Relaxed structures: amorphous B61P22Ca17 oxide

A learned potential made each cell by melting and quenching, and DFT then relaxed it at 0 K.

A cell of the glass, with its volume free (B24Ca7O63P8), relaxed in r2SCAN+rVV10:
102
Lattice="10.709 0 0 0 10.709 0 0 0 10.709" pbc="T T T"
O 4.616 0.271 0.244
B 2.506 3.144 0.183
O 1.536 8.733 0.223
O 9.331 3.263 0.276
O 7.591 7.808 0.344
O 6.613 5.51 0.554
B 8.077 9.076 0.576
P 6.332 6.95 0.754
O 3.301 7.234 0.754
O 9.905 6.137 0.874
B 2.003 7.635 0.928
P 4.857 1.625 1.069
O 3.65 2.507 1.104
O 1.639 3.771 1.103
B 9.33 2.405 1.243
O 8.459 1.287 1.254
O 7.524 9.858 1.577
B 10.564 6.832 1.846
O 1.213 7.002 1.818
O 5.751 7.425 2.037
B 8.259 0.243 2.061
B 2.053 4.059 2.349
O 5.543 1.419 2.372
O 10.062 2.578 2.443
O 3.153 4.793 2.576
O 3.286 10.426 2.571
O 1.346 1.134 2.744
O 9.843 7.381 2.863
Ca 5.403 9.46 2.944
B 2.218 0.102 3.194
O 8.74 0.181 3.352
P 0.46 2.24 3.424
O 1.405 3.514 3.472
B 3.881 5.291 3.594
O 5.093 4.626 3.857
B 10.219 7.756 4.124
O 7.313 8.98 4.224
O 3.471 6.338 4.32
Ca 4.832 2.136 4.494
O 7.34 4.963 4.499
P 8.485 9.834 4.523
O 1.81 10.243 4.456
B 6.034 5.31 4.633
O 9.804 8.974 4.62
O 10.689 1.935 4.778
O 9.659 5.075 4.845
O 0.287 6.983 4.937
O 4.497 8.382 4.886
O 5.249 10.687 5.052
B 8.435 4.647 5.23
B 4.28 6.968 5.293
B 0.057 5.703 5.366
O 5.623 6.321 5.447
O 2.929 1.504 5.586
P 2.218 0.168 5.799
O 8.447 10.636 5.801
P 4.77 9.542 5.902
O 5.999 2.943 6.117
O 0.915 5.18 6.281
O 8.339 3.858 6.361
O 3.318 9.903 6.472
O 3.714 6.969 6.644
O 1.152 0.266 6.832
Ca 9.784 1.541 6.887
O 5.61 9.074 7.047
P 7 3.365 7.149
B 1.226 4.12 7.106
O 0.554 3.066 7.476
O 2.569 4.214 7.653
B 2.882 6.826 7.671
Ca 5.72 6.68 7.844
O 1.681 7.437 7.789
Ca 7.776 9.644 7.766
Ca 2.579 1.865 7.991
O 6.506 4.553 7.981
O 7.753 7.375 8.029
O 10.076 7.443 7.989
O 7.588 2.31 8.06
O 4.686 1.173 8.513
B 8.89 6.877 8.457
B 0.574 7.047 8.473
O 9.534 0.086 8.669
O 3.401 6.08 8.774
B 3.022 4.743 8.857
O 9.016 5.844 9.417
O 6.641 10.514 9.512
P 5.523 0.746 9.648
O 0.63 6.289 9.64
O 3.533 8.755 9.626
O 2.057 10.598 9.559
B 9.792 10.522 9.93
Ca 7.538 3.902 10.008
O 3.201 4.008 9.96
B 2.355 9.359 10.02
B 1.268 0.833 10.248
O 1.852 2.06 10.198
O 5.348 7.41 10.242
B 10.117 6.011 10.254
B 4.024 7.757 10.436
O 5.879 2.094 10.591
O 9.165 9.437 10.579
O 0.044 0.512 10.693

A cell of the glass, with its volume free (B23Ca6O63P9), relaxed in r2SCAN+rVV10:
101
Lattice="10.7109 0 0 0 10.7109 0 0 0 10.7109" pbc="T T T"
O 7.668 7.131 0.04
Ca 6.672 3.037 0.13
O 5.979 9.64 0.303
O 6.049 5.177 0.367
O 1.923 1.159 0.527
O 2.243 6.999 0.485
P 2.078 2.614 0.692
O 0.717 3.357 0.826
O 7.736 1.273 0.919
O 10.627 7.016 1.514
O 9.61 10.23 1.51
O 9.762 4.813 1.574
B 5.981 9.855 1.696
P 8.361 0.288 1.844
O 2.944 2.98 1.927
B 0.024 3.895 1.907
P 1.501 6.97 1.923
Ca 1.328 10.38 2.144
B 9.935 5.998 2.253
O 4.828 9.929 2.312
O 7.235 9.953 2.265
O 5.203 2.851 2.51
O 1.712 5.65 2.548
B 3.924 2.207 2.57
O 1.838 8.23 2.634
O 3.578 1.012 3.075
O 8.646 1.095 3.159
O 0.23 3.432 3.151
O 9.583 6.235 3.517
B 4.375 10.554 3.549
B 5.269 3.742 3.589
O 0.351 0.751 3.845
O 6.097 4.757 3.805
O 5.068 7.856 4.012
P 9.664 0.573 4.309
O 3.494 9.64 4.309
O 5.453 0.296 4.4
B 0.615 3.839 4.396
O 4.255 3.393 4.504
B 3.903 8.377 4.546
B 6.226 7.857 4.733
O 9.258 9.9 4.679
B 10.207 6.118 4.761
O 1.585 3.098 5.007
O 6.913 6.737 5.03
O 0.151 4.923 5.075
B 6.197 5.461 5.11
B 6.407 10.428 5.145
O 6.683 9.059 5.301
O 9.201 1.612 5.381
O 3.269 7.539 5.486
O 10.236 7.11 5.642
B 4.374 2.773 5.676
O 4.883 5.672 5.732
B 1.96 2.223 5.929
O 7.054 0.543 6.016
O 6.979 4.557 6.02
B 3.742 6.286 5.952
O 3.322 2.095 6.258
B 8.233 1.239 6.373
O 5.534 2.654 6.417
B 6.742 3.327 6.433
Ca 8.819 8.647 6.424
O 1.075 1.419 6.586
O 2.768 5.706 6.779
Ca 1.313 7.616 6.949
O 7.795 2.56 7.04
O 0.688 9.75 7.056
O 8.9 0.385 7.368
O 8.531 6.112 7.615
P 1.216 0.29 7.663
O 9.939 3.512 7.703
B 2.72 4.64 7.653
O 1.551 3.927 7.755
Ca 4.683 0.818 7.888
B 0.252 4.368 7.856
B 9.753 6.554 8.102
B 8.676 3.167 8.185
O 0.129 5.698 8.2
O 2.573 0.282 8.274
O 3.822 4.212 8.332
B 7.613 5.417 8.315
O 9.918 7.834 8.414
O 5.188 9.42 8.696
P 9.317 0.672 8.821
O 0.18 0.8 8.802
O 7.809 4.149 8.804
O 6.492 6.099 8.774
O 2.454 7.79 8.859
O 8.755 2.069 9.186
B 3.847 3.294 9.38
O 4.855 2.427 9.548
O 8.809 10.308 9.672
P 4.994 8.925 10.074
O 2.715 3.362 10.205
P 2.234 8.274 10.233
P 6.441 6.395 10.326
O 5.178 7.393 10.319
Ca 9.546 8.469 10.624
O 1.08 9.128 10.634
O 3.551 9.129 10.656

A cell of the glass, with its volume free (B24Ca7O63P8), relaxed in r2SCAN+rVV10:
102
Lattice="10.5088 0 0 0 10.5088 0 0 0 10.5088" pbc="T T T"
B 6.005 10.383 0.167
O 9.219 8.729 0.515
O 7.022 9.531 0.496
P 9.074 2.845 0.604
O 5.983 1.088 0.716
O 7.767 3.502 0.737
B 2.405 7.64 0.739
B 1.284 9.567 0.942
O 9.074 1.334 1.045
B 3.874 5.635 1.037
O 9.497 5.764 0.979
O 2.556 9.005 0.972
O 5.306 5.919 1.2
O 10.293 3.554 1.274
O 3.216 6.851 1.428
O 7.412 6.567 1.475
O 1.904 1.435 1.556
B 10.482 4.965 1.608
B 8.749 6.65 1.653
O 5.198 2.927 1.871
B 9.597 9.002 1.91
B 5.509 1.512 1.978
O 3.51 4.631 2.025
O 0.494 9.204 1.962
O 4.219 0.712 2.256
B 4.075 3.455 2.33
P 6.045 6.742 2.316
B 9.128 0.831 2.354
O 0.889 5.383 2.392
O 5.648 8.173 2.351
O 9.237 7.608 2.568
O 8.935 10.048 2.624
P 2.837 1.291 2.72
O 6.47 1.209 3.088
O 9.502 1.812 3.23
O 3.243 2.728 3.25
Ca 3.95 9.109 3.354
O 6.04 6.029 3.621
O 2.347 0.411 3.838
Ca 2.225 4.869 3.995
O 9.016 5.687 3.977
B 9.253 7.183 3.994
O 0.75 3.245 4.4
P 10.081 2.361 4.537
O 0.032 7.502 4.511
P 6.161 0.967 4.602
O 8.16 7.783 4.736
O 5.104 10.439 4.809
O 8.819 3.333 4.909
O 5.545 2.442 4.973
O 3.665 7.648 5.12
P 8.75 4.868 5.256
O 7.407 0.803 5.425
O 10.31 1.248 5.512
B 0.25 8.362 5.511
O 4.253 4.499 5.577
B 2.479 7.548 5.673
Ca 5.584 6.378 5.914
B 8.427 8.353 5.906
O 1.564 8.629 5.853
P 4.613 3.113 6.048
O 7.517 5.167 5.998
O 1.935 6.283 6.009
O 10.029 5.158 6.143
Ca 2.155 0.469 6.185
O 9.677 8.926 6.199
O 3.452 2.263 6.4
O 7.526 8.274 6.948
B 0.131 4.225 6.98
Ca 8.959 0.629 7.145
B 2.125 5.589 7.179
O 5.625 3.3 7.282
O 9.889 3.191 7.446
O 1.425 4.396 7.357
O 3.74 10.127 7.64
B 6.388 2.297 7.847
O 0.659 0.356 8.088
O 5.829 1.063 8.084
O 2.905 6.106 8.128
O 7.704 2.478 8.173
B 7.937 8.194 8.267
O 5.232 5.946 8.431
B 8.89 3.341 8.472
O 0.569 8.523 8.646
P 4.444 0.442 8.657
O 8.514 4.714 8.767
B 9.047 5.977 8.836
B 4.01 5.754 8.929
O 10.372 6.273 8.885
O 8.073 6.973 8.879
O 8.179 9.348 8.952
B 0.736 9.858 8.971
O 3.64 1.525 9.316
B 0.628 7.356 9.35
O 9.573 2.683 9.641
O 5.094 9.961 9.715
Ca 1.544 1.958 9.88
Ca 6.485 4.981 10.061
O 3.725 5.181 10.172
O 0.895 10.245 10.306
O 1.437 7.132 10.409
B 8.149 9.218 10.381

A cell of the glass, with its volume free (B23Ca6O63P9), relaxed in r2SCAN+rVV10:
101
Lattice="10.6343 0 0 0 10.6343 0 0 0 10.6343" pbc="T T T"
O 1.182 9.828 0.217
B 7.074 8.578 0.281
O 6.39 9.692 0.737
O 6.416 1.571 0.848
O 1.132 7.368 0.813
O 8.291 8.256 0.788
B 5.64 4.771 1.012
B 8.853 7.009 0.962
Ca 9.996 1.693 1.106
O 1.955 1.281 1.179
O 3.444 7.82 1.394
P 6.731 0.336 1.581
O 6.789 4.266 1.636
O 4.58 5.195 1.731
O 2.838 3.519 1.786
O 8.252 0.287 1.878
P 2.139 7.22 2.035
O 9.038 6.551 2.23
P 2.707 2.082 2.289
O 2.306 5.746 2.323
O 8.859 3.217 2.413
B 3.407 4.725 2.409
B 4.075 8.628 2.351
O 3.795 9.936 2.379
O 4.153 1.591 2.528
B 7.692 3.989 2.561
O 10.369 0.108 2.768
O 6.822 6.942 2.76
B 9.15 10.247 2.815
O 6.001 0.169 2.927
B 4.554 0.313 3.084
B 8.123 6.899 3.212
O 1.697 8.05 3.171
O 4.814 8.003 3.285
B 5.66 6.969 3.458
O 8.59 9.266 3.53
O 1.913 1.903 3.551
B 9.159 3.658 3.783
O 3.699 4.436 3.845
O 7.868 4.388 3.908
Ca 1.437 10.196 4.099
O 5.44 6.029 4.438
O 4.222 0.231 4.548
O 8.446 7.169 4.508
O 10.144 3.493 4.565
B 4.76 4.832 4.572
B 8.945 8.544 4.713
O 10.364 8.637 5.089
Ca 1.474 3.084 5.546
O 5.772 9.091 5.516
O 5.301 4.09 5.615
O 3.244 8.885 5.747
P 4.388 9.859 5.698
O 8.248 9.184 5.873
O 0.814 0.958 5.975
Ca 7.435 5.309 6.128
B 0.141 8.595 6.388
O 9.572 5.623 6.542
P 6.963 8.821 6.578
O 1.488 5.175 6.722
B 10.611 0.34 6.777
B 4.887 3.923 6.933
O 0.696 7.433 6.928
O 4.559 0.025 6.985
O 6.868 7.4 7.009
P 0.253 5.921 7.125
O 3.768 3.248 7.222
O 0.204 9.661 7.197
O 9.388 0.853 7.273
O 7.883 2.885 7.521
Ca 3.079 7.251 7.488
O 6.767 9.894 7.669
O 5.659 4.535 7.905
P 8.963 2.052 8.139
O 10.318 2.902 8.204
B 5.374 10.126 8.151
O 4.832 8.833 8.521
O 1.953 3.117 8.582
B 3.361 3.411 8.674
O 0.08 5.851 8.708
O 4.826 6.592 8.849
O 5.341 0.538 9.109
O 3.575 4.724 9.131
B 4.907 5.181 9.127
B 5.419 7.767 9.15
O 2.303 8.122 9.321
P 0.746 2.747 9.385
B 4.122 1.075 9.501
O 4.099 2.445 9.51
Ca 6.487 2.66 9.494
O 8.633 1.668 9.569
B 10.113 6.69 9.602
O 10.444 8.07 9.626
O 0.829 1.207 9.704
O 3.103 0.282 9.894
O 6.48 7.776 10.014
P 1.203 8.432 10.236
O 5.754 4.789 10.284
B 1.883 0.504 10.528
O 9.262 6.231 10.534
O 0.33 3.471 10.6

A cell of the glass, with its volume free (B24Ca7O63P8), relaxed in r2SCAN+rVV10:
102
Lattice="10.8882 0 0 0 10.8882 0 0 0 10.8882" pbc="T T T"
O 5.591 1.15 0.002
P 8.852 0.038 0.075
O 2.184 8.071 0.222
O 8.12 9.658 0.235
B 4.72 0.112 0.448
O 3.353 0.489 0.365
O 6.762 3.119 0.544
O 5.245 6.721 0.47
B 6.759 1.687 0.634
O 8.152 5.019 0.599
P 9.219 6.105 1.005
O 1.992 4.096 1.088
O 9.728 0.496 1.239
O 1.162 0.853 1.193
B 2.399 0.264 1.29
B 7.598 3.936 1.347
Ca 10.858 3.034 1.36
Ca 6.644 8.285 1.356
Ca 1.742 6.418 1.54
O 10.467 5.485 1.595
O 8.557 7.19 1.769
O 5.108 10.526 1.821
B 0.07 0.222 1.983
O 6.981 1.206 2.033
O 8.737 3.215 2.148
O 3.761 2.672 2.289
P 2.827 3.834 2.319
O 0.266 9.73 2.264
O 2.585 10.201 2.303
B 1.53 9.384 2.587
O 6.922 4.265 2.696
P 6.006 0.349 2.85
O 3.452 5.098 2.87
O 10.846 1.093 3.206
B 7.944 3.496 3.223
O 1.758 8.148 3.224
O 1.604 3.482 3.434
O 6.817 9.992 3.405
O 5.99 7.632 3.452
Ca 5.13 3.516 3.871
O 5.41 1.135 3.974
P 6.08 8.806 4.341
B 0.554 0.84 4.374
O 7.903 3.014 4.499
B 1.554 7.876 4.56
O 0.756 10.458 4.846
O 0.871 6.755 4.895
P 1.891 3.136 4.965
O 4.867 9.394 4.95
O 1.036 1.855 5.198
O 3.347 2.902 5.17
B 8.925 2.886 5.444
O 7.223 8.606 5.421
O 9.909 3.775 5.458
O 2.061 8.687 5.564
B 1.719 9.982 5.697
O 1.342 4.18 5.914
B 10.84 6.763 5.932
O 7.253 0.024 5.992
Ca 4.771 0.371 6.246
O 10.201 7.976 6.159
B 7.711 9.64 6.192
O 8.814 1.842 6.344
B 10.819 4.318 6.463
O 2.359 10.826 6.609
O 10.52 5.702 6.663
B 7.662 1.135 6.75
O 8.615 9.394 7.164
B 9.494 8.342 7.255
B 1.651 0.48 7.673
O 10.715 3.617 7.736
O 7.02 1.506 7.826
O 4.284 1.918 7.758
O 4.954 9.813 7.987
O 0.483 10.734 8.019
O 1.987 1.612 8.353
B 3.195 2.284 8.387
O 9.726 7.806 8.485
Ca 8.995 2.451 8.737
O 7.599 4.218 8.65
B 0.335 3.877 9.005
B 7.136 5.392 8.992
O 7.741 6.622 9.086
O 4.592 7.631 9.092
Ca 5.756 2.833 9.206
O 3.356 3.417 9.241
O 1.39 4.788 9.156
O 5.68 5.411 9.217
P 4.352 9.219 9.188
O 2.803 9.392 9.191
B 9.037 7.013 9.337
B 0.037 10.41 9.271
B 2.663 4.564 9.484
O 9.711 0.112 9.62
O 10.639 3.269 10.042
O 3.378 5.66 10.033
P 4.751 6.371 10.021
O 0.637 9.581 10.131
B 1.877 8.943 10.201
O 9.702 6.647 10.476
O 4.946 9.661 10.535
O 7.97 1.28 10.683

A cell of the glass, with its volume free (B23Ca6O63P9), relaxed in r2SCAN+rVV10:
101
Lattice="10.6394 0 0 0 10.6394 0 0 0 10.6394" pbc="T T T"
B 4.997 2.831 0.146
O 7.871 5.539 0.146
O 1.451 5.908 0.174
O 2.48 8.486 0.213
B 6.336 9.187 0.362
B 2.519 2.437 0.487
O 1.712 3.613 0.537
O 8.883 0.932 0.615
B 2.155 4.885 0.733
P 7.275 6.695 0.875
B 1.866 0.756 1.138
O 5.099 8.833 1.141
O 5.431 2.107 1.171
O 7.381 9.654 1.201
O 3.352 5.267 1.327
O 5.94 6.173 1.516
P 1.958 8.765 1.576
O 1.355 10.233 1.613
P 8.165 0.229 1.721
O 7.585 3.247 1.701
O 2.593 1.706 1.825
O 8.187 7.164 2.006
B 6.43 2.334 2.15
O 0.948 7.899 2.229
B 4.555 9.084 2.338
O 7.114 1.09 2.516
O 9.957 2.731 2.637
O 9.007 5.006 2.646
O 3.21 8.887 2.585
P 8.694 3.513 2.747
B 3.453 5.055 2.763
B 5.831 5.876 2.913
O 9.043 10.397 2.868
B 8.311 6.184 3.165
O 5.813 2.956 3.296
O 2.496 4.436 3.393
O 4.595 5.613 3.372
O 5.326 9.451 3.417
O 6.967 5.91 3.655
Ca 1.378 2.619 3.842
Ca 10.258 8.881 3.809
O 9.24 6.784 4.095
O 8.007 3.229 4.165
B 6.558 3.366 4.332
O 1.286 10.104 4.626
B 10.312 6.196 4.693
Ca 8.273 0.803 4.884
P 5.096 10.038 4.851
O 5.972 0.556 5.046
O 10.447 4.875 5.049
O 0.637 7.126 5.055
B 2.386 9.588 5.06
O 3.601 10.38 5.061
O 6.089 3.828 5.468
O 10.317 1.647 5.588
B 1.857 7.177 5.674
O 2.594 8.314 5.652
O 8.488 9.175 5.699
O 5.452 8.837 5.763
B 9.626 4.538 6.121
O 1.766 2.816 6.189
O 8.488 5.217 6.252
O 2.283 6.049 6.365
O 4.611 6.819 6.528
P 0.383 2.372 6.704
B 5.673 4.035 6.763
O 4.142 4.422 6.807
O 7.273 7.163 6.82
B 5.042 8.086 6.85
O 7.685 1.529 6.926
O 10.101 3.646 7.048
P 8.103 8.476 6.962
B 7.531 5.739 7.108
P 3.62 5.82 7.157
O 5.457 2.672 7.45
O 6.441 4.988 7.511
O 9.441 8.02 7.674
O 5.553 0.283 7.814
P 6.479 1.525 7.771
Ca 3.152 2.37 7.919
O 7.378 9.352 7.979
O 0.614 1.762 8.078
O 5.077 8.54 8.12
B 5.988 9.651 8.514
O 3.378 5.975 8.614
O 8.604 5.967 8.582
B 9.522 7.004 8.591
O 6.879 1.801 9.26
O 8.203 3.686 9.403
O 10.559 7.023 9.46
B 6.985 3.148 9.64
B 8.679 4.991 9.721
O 5.975 9.896 9.878
Ca 10.174 2.319 10.09
O 5.852 3.723 10.128
O 10.062 4.813 10.152
B 0.266 5.891 10.169
O 3.704 2.669 10.305
Ca 4.154 7.146 10.347
O 1.679 1.309 10.529
O 6.84 7.766 10.527
